Relaxed structures from a DFT study of an adlayer of SiH3 on Si-terminated C54-TiSi2(111)

They can include metastable forms and reference structures, such as a clean host or a free molecule. Learned potentials proposed many of the starting structures, and made any amorphous part.

A slab (H18Si54Ti24), relaxed in rev-vdW-DF2 with the first 30 atoms held:
96
Lattice="11.8869 0 0 -3.2621 11.4608 0 0 0 25" pbc="T T F"
Si 0.07 2.651 6
Si 6.014 2.651 6
Si 2.945 6.471 6
Si 8.889 6.471 6
Si -0.123 10.292 6
Si 5.82 10.292 6
Si 3.042 1.896 6.934
Si 8.986 1.896 6.934
Si -0.026 5.716 6.934
Si 5.917 5.716 6.934
Si 2.849 9.536 6.934
Si 8.792 9.536 6.934
Ti 5.072 0.384 7.256
Ti 11.016 0.384 7.256
Ti 2.004 4.204 7.256
Ti 7.947 4.204 7.256
Ti -1.065 8.024 7.256
Ti 4.879 8.024 7.256
Ti -0.968 3.448 8.19
Ti 4.975 3.448 8.19
Ti 1.907 7.269 8.19
Ti 7.85 7.269 8.19
Ti -1.162 11.089 8.19
Ti 4.782 11.089 8.19
Si 1.062 1.936 8.512
Si 7.005 1.936 8.512
Si 3.937 5.757 8.512
Si 9.88 5.757 8.512
Si 0.868 9.577 8.512
Si 6.812 9.577 8.512
Si 3.974 1.235 9.437
Si 9.922 1.227 9.436
Si 0.905 5.042 9.445
Si -2.169 8.87 9.437
Si 3.783 8.862 9.435
Si 6.836 5.046 9.452
Si 2.891 3.481 9.734
Si 8.836 3.468 9.725
Si -0.177 7.286 9.713
Si 2.707 11.107 9.709
Si 8.637 11.12 9.742
Si 5.765 7.305 9.752
Si -0.034 2.7 10.497
Si 2.84 6.504 10.479
Si 8.779 6.518 10.479
Si 5.718 10.329 10.485
Si -0.212 10.356 10.503
Si 5.934 2.734 10.564
Ti 1.993 1.183 11.137
Ti 7.939 1.158 11.114
Ti -1.105 4.978 11.093
Ti 4.863 5.012 11.134
Ti 1.791 8.784 11.086
Ti 7.744 8.811 11.142
Ti 4.939 0.418 11.908
Ti -1.185 8.099 11.914
Ti 10.891 0.482 11.965
Ti 1.886 4.295 11.971
Ti 7.812 4.279 11.956
Ti 4.736 8.136 11.968
Si 9.709 2.729 12.185
Si 3.854 2.712 12.297
Si 0.634 6.541 12.281
Si -2.344 10.351 12.322
Si 3.521 10.358 12.251
Si 6.614 6.52 12.411
Si 0.093 2.75 12.821
Si 9.008 6.509 12.799
Si 2.927 6.597 12.793
Si 0.041 10.224 12.844
Si 5.811 10.412 12.802
Si 6.234 2.333 12.929
H 8.185 4.442 13.938
H 1.907 4.373 14.045
H 10.876 0.572 14.104
H 4.683 8.275 14.086
Si 3.153 3.522 14.389
Si -3.049 11.149 14.42
Si -0.489 7.367 14.532
Si 5.882 7.381 14.468
Si 2.339 11.259 14.518
Si 7.344 3.362 14.676
H 6.993 0.119 15.018
H -0.832 5.981 15.016
H 2.085 9.864 15.03
H 1.181 0.573 15.134
H 4.065 4.457 15.107
H 0.874 7.67 15.099
H 6.851 8.271 15.175
H 4.702 0.689 15.335
H 2.623 2.476 15.314
H 8.37 2.509 15.343
H -1.418 8.293 15.269
H 8.307 10.089 15.327
H 5.288 6.387 15.411
H 6.527 4.119 15.668

A slab (H18Si54Ti24), relaxed in rev-vdW-DF2 with the first 30 atoms held:
96
Lattice="11.8869 0 0 -3.2621 11.4608 0 0 0 25" pbc="T T F"
Si 0.07 2.651 6
Si 6.014 2.651 6
Si 2.945 6.471 6
Si 8.889 6.471 6
Si -0.123 10.292 6
Si 5.82 10.292 6
Si 3.042 1.896 6.934
Si 8.986 1.896 6.934
Si -0.026 5.716 6.934
Si 5.917 5.716 6.934
Si 2.849 9.536 6.934
Si 8.792 9.536 6.934
Ti 5.072 0.384 7.256
Ti 11.016 0.384 7.256
Ti 2.004 4.204 7.256
Ti 7.947 4.204 7.256
Ti -1.065 8.024 7.256
Ti 4.879 8.024 7.256
Ti -0.968 3.448 8.19
Ti 4.975 3.448 8.19
Ti 1.907 7.269 8.19
Ti 7.85 7.269 8.19
Ti -1.162 11.089 8.19
Ti 4.782 11.089 8.19
Si 1.062 1.936 8.512
Si 7.005 1.936 8.512
Si 3.937 5.757 8.512
Si 9.88 5.757 8.512
Si 0.868 9.577 8.512
Si 6.812 9.577 8.512
Si 3.966 1.231 9.429
Si 9.918 1.223 9.445
Si 0.919 5.043 9.447
Si 6.856 5.051 9.431
Si -2.167 8.868 9.448
Si 3.77 8.861 9.43
Si 2.907 3.474 9.706
Si 8.841 3.474 9.732
Si -0.171 7.283 9.732
Si 5.771 7.291 9.717
Si 2.703 11.117 9.711
Si 8.642 11.119 9.771
Si -0.06 2.683 10.47
Si 5.93 2.706 10.529
Si 8.799 6.532 10.498
Si -0.234 10.339 10.478
Si 5.728 10.331 10.504
Si 2.853 6.536 10.596
Ti 1.985 1.174 11.141
Ti 7.933 1.15 11.091
Ti -1.061 4.993 11.124
Ti 4.865 4.985 11.081
Ti 1.772 8.812 11.061
Ti 7.752 8.809 11.129
Ti 4.985 0.46 11.926
Ti 7.794 4.256 11.939
Ti 4.738 8.071 11.922
Ti 10.843 0.453 11.993
Ti 1.936 4.239 11.966
Ti -1.17 8.071 11.974
Si 3.861 2.709 12.115
Si 6.619 6.542 12.241
Si 3.535 10.344 12.241
Si 9.656 2.73 12.299
Si 0.844 6.519 12.306
Si -2.377 10.323 12.414
Si 0.092 2.734 12.771
Si 8.935 6.44 12.825
Si -0.002 10.348 12.796
Si 5.842 10.257 12.841
Si 6.162 2.59 12.888
Si 3.284 6.38 13.027
H 1.927 3.791 13.916
H -1.187 8.153 14
H 10.827 0.6 14.118
Si 0.087 7.337 14.375
Si 8.723 3.733 14.546
Si 5.619 7.627 14.515
Si -3.064 11.237 14.467
Si 2.592 11.372 14.515
Si 2.933 4.753 14.641
H 6.931 8.241 14.932
H 7.14 0.534 14.982
H 10.016 4.368 14.978
H 2.606 9.965 15.047
H 1.162 0.735 15.09
H 8.734 2.343 15.122
H 5.678 6.216 15.051
H 0.966 8.293 15.111
H 4.049 3.901 15.151
H 4.762 0.606 15.281
H 7.64 4.468 15.281
H -0.449 6.286 15.291
H 4.575 8.313 15.352
H 8.34 10.23 15.46
H 2.067 5.234 15.765

A slab (H24Si56Ti24), relaxed in rev-vdW-DF2 with the first 30 atoms held:
104
Lattice="11.8869 0 0 -3.2621 11.4608 0 0 0 25" pbc="T T F"
Si 0.07 2.651 6
Si 6.014 2.651 6
Si 2.945 6.471 6
Si 8.889 6.471 6
Si -0.123 10.292 6
Si 5.82 10.292 6
Si 3.042 1.896 6.934
Si 8.986 1.896 6.934
Si -0.026 5.716 6.934
Si 5.917 5.716 6.934
Si 2.849 9.536 6.934
Si 8.792 9.536 6.934
Ti 5.072 0.384 7.256
Ti 11.016 0.384 7.256
Ti 2.004 4.204 7.256
Ti 7.947 4.204 7.256
Ti -1.065 8.024 7.256
Ti 4.879 8.024 7.256
Ti -0.968 3.448 8.19
Ti 4.975 3.448 8.19
Ti 1.907 7.269 8.19
Ti 7.85 7.269 8.19
Ti -1.162 11.089 8.19
Ti 4.782 11.089 8.19
Si 1.062 1.936 8.512
Si 7.005 1.936 8.512
Si 3.937 5.757 8.512
Si 9.88 5.757 8.512
Si 0.868 9.577 8.512
Si 6.812 9.577 8.512
Si 9.924 1.215 9.447
Si 0.91 5.041 9.441
Si 6.838 5.062 9.427
Si -2.171 8.869 9.439
Si 3.77 8.873 9.427
Si 3.977 1.212 9.453
Si 2.906 3.464 9.724
Si -0.17 7.294 9.723
Si 5.792 7.311 9.717
Si 2.719 11.11 9.701
Si 8.671 11.106 9.711
Si 8.834 3.465 9.755
Si -0.023 2.692 10.459
Si 5.941 2.719 10.547
Si 2.895 6.58 10.527
Si 8.807 6.508 10.584
Si -0.222 10.328 10.579
Si 5.739 10.367 10.554
Ti 1.993 1.145 11.133
Ti 7.945 1.168 11.088
Ti 4.87 4.997 11.122
Ti 7.746 8.8 11.148
Ti -1.057 4.967 11.173
Ti 1.821 8.846 11.16
Ti 10.939 0.427 11.927
Ti 4.988 0.358 11.963
Ti 1.95 4.25 11.965
Ti 7.823 4.287 11.986
Ti -1.163 8.061 11.967
Ti 4.796 8.09 11.951
Si 6.724 6.528 12.128
Si -2.253 10.335 12.146
Si 3.759 10.38 12.147
Si 0.837 6.516 12.173
Si 3.879 2.646 12.32
Si 9.693 2.642 12.401
Si 0.168 2.662 12.757
Si 6.266 2.545 12.935
Si 3.187 6.296 12.884
Si 6.073 10.092 12.933
Si 8.875 6.647 13.115
Si -0.071 10.359 13.125
H 11.433 0.578 13.857
H -1.17 8.031 13.923
H 5.236 8.197 13.909
H 1.737 11.42 13.86
H 1.85 4.316 13.998
H 7.804 4.453 13.964
Si 0.155 7.258 14.257
Si 3.036 3.381 14.385
Si 8.985 3.548 14.423
Si 5.982 0.968 14.586
Si 4.168 7.346 14.677
Si 7.176 11.138 14.661
H 1.035 8.2 15.011
H 9.974 4.434 15.111
H 7.082 0.136 15.164
H 2.361 2.345 15.222
H 3.941 4.22 15.228
H -0.307 6.167 15.171
H 8.301 2.678 15.434
Si 8.28 6.913 15.421
H 9.677 0.614 15.539
H 5.029 6.477 15.53
H 7.374 8.099 15.524
H 3.387 8.324 15.491
H 8.12 10.302 15.454
Si -0.497 10.499 15.481
H 5.069 1.452 15.674
H 2.028 0.305 15.784
H 7.512 5.73 15.928
H -1.367 9.363 15.922
H 9.438 7.144 16.34
H 0.742 10.48 16.324

A slab (H24Si56Ti24), relaxed in rev-vdW-DF2 with the first 30 atoms held:
104
Lattice="11.8869 0 0 -3.2621 11.4608 0 0 0 25" pbc="T T F"
Si 0.07 2.651 6
Si 6.014 2.651 6
Si 2.945 6.471 6
Si 8.889 6.471 6
Si -0.123 10.292 6
Si 5.82 10.292 6
Si 3.042 1.896 6.934
Si 8.986 1.896 6.934
Si -0.026 5.716 6.934
Si 5.917 5.716 6.934
Si 2.849 9.536 6.934
Si 8.792 9.536 6.934
Ti 5.072 0.384 7.256
Ti 11.016 0.384 7.256
Ti 2.004 4.204 7.256
Ti 7.947 4.204 7.256
Ti -1.065 8.024 7.256
Ti 4.879 8.024 7.256
Ti -0.968 3.448 8.19
Ti 4.975 3.448 8.19
Ti 1.907 7.269 8.19
Ti 7.85 7.269 8.19
Ti -1.162 11.089 8.19
Ti 4.782 11.089 8.19
Si 1.062 1.936 8.512
Si 7.005 1.936 8.512
Si 3.937 5.757 8.512
Si 9.88 5.757 8.512
Si 0.868 9.577 8.512
Si 6.812 9.577 8.512
Si 9.935 1.217 9.444
Si 6.863 5.047 9.413
Si -2.165 8.86 9.44
Si 3.798 8.861 9.434
Si 3.968 1.206 9.451
Si 0.918 5.045 9.453
Si 2.91 3.463 9.747
Si 8.861 3.47 9.668
Si -0.173 7.293 9.737
Si 5.813 7.295 9.711
Si 2.701 11.11 9.727
Si 8.673 11.101 9.697
Si -0.027 2.713 10.504
Si 5.703 10.347 10.53
Si 5.906 2.689 10.555
Si 2.91 6.592 10.553
Si -0.239 10.318 10.591
Si 8.841 6.528 10.666
Ti 2.001 1.161 11.14
Ti 7.911 1.187 11.118
Ti 4.92 4.998 11.122
Ti 1.825 8.843 11.114
Ti 7.721 8.824 11.063
Ti -1.06 4.973 11.252
Ti 10.88 0.438 11.842
Ti 7.805 4.215 11.806
Ti 4.796 8.05 11.911
Ti 4.984 0.423 11.978
Ti 1.9 4.2 12.008
Ti -1.17 8.101 12.005
Si 9.722 2.674 12.146
Si 0.883 6.538 12.135
Si 6.867 6.561 12.168
Si -2.351 10.374 12.193
Si 3.908 2.699 12.331
Si 3.673 10.3 12.25
Si 0.122 2.544 12.837
Si 3.255 6.178 12.887
Si 6.097 10.198 12.868
Si 6.226 2.698 13.089
H -1.067 5.141 13.093
Si -0.178 10.538 13.12
Si 9.283 5.621 13.393
Si 8.504 7.909 13.388
H 8.22 4.319 13.574
H 5.27 8.231 13.814
H 5.036 0.512 13.958
H 1.66 4.245 14.003
H -1 8.102 13.985
Si 0.401 7.424 14.224
Si 3.018 11.092 14.318
Si 2.924 3.4 14.38
Si 4.392 7.187 14.595
H 1.287 8.45 14.835
H 9.566 5.484 14.871
H 7.292 0.469 15.024
H 2.351 2.273 15.174
H 5.381 6.269 15.222
H 0.082 6.36 15.231
H 3.737 4.27 15.283
H 2.438 10.116 15.289
Si 6.522 2.978 15.436
Si -0.642 10.864 15.451
H 1.368 0.209 15.577
H 3.664 8.001 15.613
Si 7.97 8.63 15.57
H 6.335 4.434 15.729
H 7.937 2.636 15.789
H 8.291 10.072 15.767
H 6.512 8.46 15.866
H 3.716 0.131 16.165
H -0.862 9.556 16.151
H 5.595 2.193 16.318
H 8.735 7.804 16.557

A slab (H24Si56Ti24), relaxed in rev-vdW-DF2 with the first 30 atoms held:
104
Lattice="11.8869 0 0 -3.2621 11.4608 0 0 0 25" pbc="T T F"
Si 0.07 2.651 6
Si 6.014 2.651 6
Si 2.945 6.471 6
Si 8.889 6.471 6
Si -0.123 10.292 6
Si 5.82 10.292 6
Si 3.042 1.896 6.934
Si 8.986 1.896 6.934
Si -0.026 5.716 6.934
Si 5.917 5.716 6.934
Si 2.849 9.536 6.934
Si 8.792 9.536 6.934
Ti 5.072 0.384 7.256
Ti 11.016 0.384 7.256
Ti 2.004 4.204 7.256
Ti 7.947 4.204 7.256
Ti -1.065 8.024 7.256
Ti 4.879 8.024 7.256
Ti -0.968 3.448 8.19
Ti 4.975 3.448 8.19
Ti 1.907 7.269 8.19
Ti 7.85 7.269 8.19
Ti -1.162 11.089 8.19
Ti 4.782 11.089 8.19
Si 1.062 1.936 8.512
Si 7.005 1.936 8.512
Si 3.937 5.757 8.512
Si 9.88 5.757 8.512
Si 0.868 9.577 8.512
Si 6.812 9.577 8.512
Si 3.966 1.204 9.446
Si 9.923 1.215 9.447
Si 0.906 5.042 9.447
Si 6.849 5.06 9.434
Si -2.178 8.872 9.441
Si 3.783 8.867 9.429
Si 2.903 3.468 9.739
Si -0.177 7.297 9.718
Si 5.794 7.305 9.726
Si 2.709 11.099 9.694
Si 8.675 11.11 9.716
Si 8.832 3.47 9.753
Si -0.025 2.704 10.461
Si 5.937 2.715 10.473
Si 2.897 6.562 10.532
Si 5.726 10.351 10.536
Si 8.794 6.519 10.583
Si -0.214 10.321 10.627
Ti 1.979 1.147 11.121
Ti 7.937 1.153 11.082
Ti 1.832 8.817 11.099
Ti -1.07 4.981 11.187
Ti 4.877 4.984 11.15
Ti 7.738 8.815 11.165
Ti 4.964 0.375 11.916
Ti 10.927 0.435 11.92
Ti 1.913 4.261 11.968
Ti 7.811 4.299 11.979
Ti -1.149 8.096 11.972
Ti 4.782 8.095 11.955
Si 0.836 6.541 12.159
Si 6.726 6.545 12.157
Si -2.247 10.354 12.168
Si 3.655 10.384 12.208
Si 3.763 2.629 12.378
Si 9.668 2.644 12.402
Si 6.111 2.546 12.788
Si 0.135 2.674 12.766
Si 3.184 6.289 12.888
Si 5.974 10.171 12.906
Si 8.921 6.612 13.101
Si -0.131 10.659 13.241
H 11.425 0.522 13.867
H -1.116 8.126 13.929
H 5.197 8.233 13.931
H 7.757 4.432 13.965
H 1.845 4.353 14.085
Si 0.245 7.416 14.238
Si 8.914 3.507 14.433
Si 5.797 0.111 14.484
Si 2.979 3.368 14.464
Si 4.262 7.235 14.687
Si 7.072 11.19 14.655
H 7.188 0.56 14.858
H 1.118 8.411 14.926
H 9.914 4.378 15.127
H 2.428 10.218 15.14
H -0.137 6.327 15.191
H 4.914 0.992 15.341
H 2.277 2.362 15.312
H 3.948 4.165 15.274
H 8.219 2.629 15.419
H 5.219 6.323 15.374
Si 8.389 6.878 15.426
H 9.623 0.728 15.501
H 7.534 8.098 15.547
H 7.891 10.258 15.474
Si -0.86 10.675 15.533
H 1.467 0.368 15.725
H 3.486 8.066 15.651
H -1.65 9.427 15.773
H 7.585 5.722 15.935
H 9.574 7.049 16.322
H 0.19 10.753 16.591

A slab (H24Si56Ti24), relaxed in rev-vdW-DF2 with the first 30 atoms held:
104
Lattice="11.8869 0 0 -3.2621 11.4608 0 0 0 25" pbc="T T F"
Si 0.07 2.651 6
Si 6.014 2.651 6
Si 2.945 6.471 6
Si 8.889 6.471 6
Si -0.123 10.292 6
Si 5.82 10.292 6
Si 3.042 1.896 6.934
Si 8.986 1.896 6.934
Si -0.026 5.716 6.934
Si 5.917 5.716 6.934
Si 2.849 9.536 6.934
Si 8.792 9.536 6.934
Ti 5.072 0.384 7.256
Ti 11.016 0.384 7.256
Ti 2.004 4.204 7.256
Ti 7.947 4.204 7.256
Ti -1.065 8.024 7.256
Ti 4.879 8.024 7.256
Ti -0.968 3.448 8.19
Ti 4.975 3.448 8.19
Ti 1.907 7.269 8.19
Ti 7.85 7.269 8.19
Ti -1.162 11.089 8.19
Ti 4.782 11.089 8.19
Si 1.062 1.936 8.512
Si 7.005 1.936 8.512
Si 3.937 5.757 8.512
Si 9.88 5.757 8.512
Si 0.868 9.577 8.512
Si 6.812 9.577 8.512
Si 3.978 1.212 9.442
Si 9.924 1.208 9.449
Si 0.922 5.041 9.428
Si 6.845 5.053 9.428
Si -2.17 8.866 9.437
Si 3.768 8.869 9.433
Si 2.925 3.454 9.685
Si -0.165 7.288 9.715
Si 5.79 7.306 9.728
Si 2.721 11.116 9.713
Si 8.675 11.105 9.72
Si 8.838 3.456 9.751
Si -0.016 2.69 10.493
Si 5.913 2.695 10.566
Si 8.807 6.5 10.583
Si 2.9 6.574 10.58
Si -0.22 10.325 10.579
Si 5.737 10.367 10.565
Ti 2 1.137 11.114
Ti 7.948 1.174 11.111
Ti -1.046 4.973 11.139
Ti 4.882 4.977 11.101
Ti 1.812 8.838 11.144
Ti 7.751 8.789 11.145
Ti 1.955 4.195 11.894
Ti 4.984 0.381 11.977
Ti 10.957 0.431 11.96
Ti 7.836 4.276 11.987
Ti -1.147 8.047 11.961
Ti 4.771 8.056 11.982
Si 6.726 6.519 12.13
Si 3.9 2.693 12.205
Si 0.873 6.497 12.163
Si -2.241 10.326 12.159
Si 3.757 10.369 12.152
Si 9.76 2.669 12.336
Si 0.273 2.647 12.821
Si 6.092 10.049 12.934
Si 6.23 2.575 12.981
Si 3.215 6.082 12.952
Si 8.87 6.676 13.12
Si -0.051 10.34 13.128
H 11.391 0.61 13.902
H -1.124 8.012 13.905
H 1.758 11.423 13.864
H 7.848 4.42 13.964
H 5.142 8.165 13.956
Si 0.186 7.221 14.255
Si 9.073 3.554 14.379
Si 2.529 3.656 14.502
Si 5.974 0.983 14.624
Si 4.183 7.194 14.716
Si 7.183 11.092 14.674
H 2.173 2.284 15.012
H 3.935 3.871 15.018
H 1.063 8.164 15.009
H 10.043 4.461 15.066
H 7.09 0.144 15.163
H -0.325 6.158 15.17
H 1.69 4.587 15.344
H 8.454 2.626 15.378
Si 8.294 6.909 15.436
H 8.159 10.263 15.434
H 5.127 6.352 15.503
Si -0.441 10.464 15.49
H 9.647 0.5 15.586
H 3.35 8.069 15.592
H 7.337 8.052 15.559
H 5.053 1.401 15.724
H 2.143 0.298 15.811
H 7.589 5.688 15.943
H -1.343 9.35 15.919
H 9.456 7.186 16.335
H 0.813 10.383 16.307

A slab (H30Si58Ti24), relaxed in rev-vdW-DF2 with the first 30 atoms held:
112
Lattice="11.8869 0 0 -3.2621 11.4608 0 0 0 25" pbc="T T F"
Si 0.07 2.651 6
Si 6.014 2.651 6
Si 2.945 6.471 6
Si 8.889 6.471 6
Si -0.123 10.292 6
Si 5.82 10.292 6
Si 3.042 1.896 6.934
Si 8.986 1.896 6.934
Si -0.026 5.716 6.934
Si 5.917 5.716 6.934
Si 2.849 9.536 6.934
Si 8.792 9.536 6.934
Ti 5.072 0.384 7.256
Ti 11.016 0.384 7.256
Ti 2.004 4.204 7.256
Ti 7.947 4.204 7.256
Ti -1.065 8.024 7.256
Ti 4.879 8.024 7.256
Ti -0.968 3.448 8.19
Ti 4.975 3.448 8.19
Ti 1.907 7.269 8.19
Ti 7.85 7.269 8.19
Ti -1.162 11.089 8.19
Ti 4.782 11.089 8.19
Si 1.062 1.936 8.512
Si 7.005 1.936 8.512
Si 3.937 5.757 8.512
Si 9.88 5.757 8.512
Si 0.868 9.577 8.512
Si 6.812 9.577 8.512
Si 3.977 1.201 9.446
Si 9.914 1.227 9.435
Si 6.858 5.047 9.405
Si -2.147 8.86 9.431
Si 3.807 8.855 9.437
Si 0.917 5.039 9.457
Si 2.921 3.449 9.725
Si 8.863 3.471 9.654
Si 5.816 7.299 9.719
Si 2.72 11.099 9.712
Si 8.67 11.109 9.713
Si -0.165 7.289 9.758
Si -0.013 2.674 10.547
Si 5.909 2.703 10.548
Si 2.896 6.58 10.538
Si -0.223 10.327 10.59
Si 5.762 10.398 10.642
Si 8.836 6.498 10.655
Ti 7.897 1.197 11.081
Ti 4.908 5 11.103
Ti 1.84 8.839 11.14
Ti 7.768 8.801 11.083
Ti 2.021 1.173 11.183
Ti -1.043 4.947 11.252
Ti 7.81 4.19 11.806
Ti 10.937 0.449 11.922
Ti 4.787 8.004 11.937
Ti 5.032 0.393 11.961
Ti 1.942 4.183 11.955
Ti -1.188 8.073 12.037
Si 9.756 2.654 12.073
Si -2.262 10.373 12.139
Si 0.877 6.515 12.163
Si 6.877 6.506 12.178
Si 3.777 10.303 12.194
Si 3.972 2.68 12.277
Si 3.231 6.173 12.88
Si 0.084 2.721 13.037
Si 6.399 9.755 12.956
Si 6.292 2.615 13.091
H -1.055 5.049 13.089
Si -0.103 10.48 13.117
Si 9.305 5.632 13.322
Si 8.443 7.948 13.423
H 8.31 4.259 13.558
H 11.283 0.692 13.8
H 5.063 0.422 13.901
H 1.765 4.206 13.879
H 5.207 8.182 13.872
H -1.021 8.095 14.005
Si 0.362 7.381 14.249
Si 3.025 3.358 14.305
Si 3.042 10.992 14.27
Si 4.326 7.112 14.641
Si 6.995 11.249 14.576
H 9.592 5.563 14.8
H 1.281 8.378 14.852
H 7.183 0.387 15.111
H 2.412 2.23 15.074
H 9.261 0.681 15.224
H 2.431 9.955 15.154
H 3.764 4.245 15.254
H 5.344 6.226 15.268
H -0.004 6.351 15.271
Si 6.467 2.893 15.45
Si -0.387 3.027 15.371
Si -0.516 10.8 15.453
H 1.426 0.025 15.598
H 10.041 3.277 15.578
H 7.916 10.677 15.597
H 6.301 4.354 15.727
H 3.591 7.912 15.665
Si 7.939 7.889 15.748
H 7.836 2.515 15.92
H 0.395 4.171 15.935
H 3.788 0.193 16.105
H 6.625 8.523 16.08
H -0.032 1.799 16.154
H 7.877 6.463 16.188
H -0.597 9.512 16.213
H 5.452 2.139 16.26
H 9.003 8.586 16.532

A slab (H30Si58Ti24), relaxed in rev-vdW-DF2 with the first 30 atoms held:
112
Lattice="11.8869 0 0 -3.2621 11.4608 0 0 0 25" pbc="T T F"
Si 0.07 2.651 6
Si 6.014 2.651 6
Si 2.945 6.471 6
Si 8.889 6.471 6
Si -0.123 10.292 6
Si 5.82 10.292 6
Si 3.042 1.896 6.934
Si 8.986 1.896 6.934
Si -0.026 5.716 6.934
Si 5.917 5.716 6.934
Si 2.849 9.536 6.934
Si 8.792 9.536 6.934
Ti 5.072 0.384 7.256
Ti 11.016 0.384 7.256
Ti 2.004 4.204 7.256
Ti 7.947 4.204 7.256
Ti -1.065 8.024 7.256
Ti 4.879 8.024 7.256
Ti -0.968 3.448 8.19
Ti 4.975 3.448 8.19
Ti 1.907 7.269 8.19
Ti 7.85 7.269 8.19
Ti -1.162 11.089 8.19
Ti 4.782 11.089 8.19
Si 1.062 1.936 8.512
Si 7.005 1.936 8.512
Si 3.937 5.757 8.512
Si 9.88 5.757 8.512
Si 0.868 9.577 8.512
Si 6.812 9.577 8.512
Si 3.974 1.209 9.42
Si 9.928 1.224 9.439
Si 0.91 5.028 9.443
Si 6.848 5.047 9.39
Si -2.152 8.861 9.427
Si 3.794 8.857 9.416
Si 8.869 3.46 9.645
Si 2.92 3.448 9.719
Si 5.799 7.307 9.74
Si 2.718 11.111 9.706
Si 8.673 11.106 9.747
Si -0.158 7.275 9.751
Si 5.876 2.682 10.544
Si -0.003 2.661 10.639
Si 8.8 6.506 10.595
Si 2.885 6.571 10.575
Si -0.24 10.319 10.555
Si 5.795 10.439 10.666
Ti 2.048 1.137 11.118
Ti 7.896 1.211 11.072
Ti 4.921 4.969 11.091
Ti 1.809 8.843 11.082
Ti 7.772 8.796 11.075
Ti -1.067 4.973 11.191
Ti 7.777 4.193 11.776
Ti 5.06 0.405 11.956
Ti 10.948 0.496 11.983
Ti 1.936 4.135 12.001
Ti -1.171 8.034 12.044
Ti 4.782 7.957 12.037
Si 9.761 2.712 12.067
Si 6.869 6.515 12.14
Si 3.787 10.284 12.11
Si 3.961 2.658 12.173
Si 0.996 6.524 12.226
Si -2.289 10.392 12.223
H -1.152 6.107 12.675
Si 3.365 6.027 12.966
Si 6.489 9.772 12.968
Si -0.03 10.383 13.014
Si 6.209 2.693 13.089
Si -0.131 3.201 13.206
Si 9.189 5.571 13.292
Si 8.462 7.919 13.434
H 8.07 4.265 13.568
H 1.763 3.402 13.727
H 5.166 0.388 13.912
H 11.024 0.935 13.917
H 5.296 8.263 13.899
H -1.013 8.097 13.996
Si 3.217 11.042 14.204
Si 0.4 7.441 14.298
Si 2.852 4.362 14.525
H 9.753 5.369 14.67
Si 4.47 7.106 14.674
Si 7.194 11.153 14.668
H 7.389 0.52 14.912
H 1.255 8.51 14.889
H 3.871 3.47 15.143
H 2.081 0.882 15.181
H 2.758 10 15.17
H 5.541 6.311 15.332
Si -0.465 11.03 15.263
H -0.021 6.488 15.372
Si 6.425 2.894 15.458
H 8.347 10.653 15.465
H 9.408 0.228 15.578
Si -0.571 3.192 15.552
H 1.945 4.869 15.602
H 3.648 7.83 15.69
H 9.908 2.74 15.752
H 6.143 4.316 15.828
Si 8.042 7.826 15.767
H 7.84 2.621 15.853
H -1.33 10.045 15.982
H 0.773 11.235 16.078
H 0.334 2.196 16.216
H -0.394 4.501 16.247
H 7.842 6.394 16.152
H 6.825 8.586 16.203
H 5.526 2.006 16.267
H 9.217 8.351 16.525
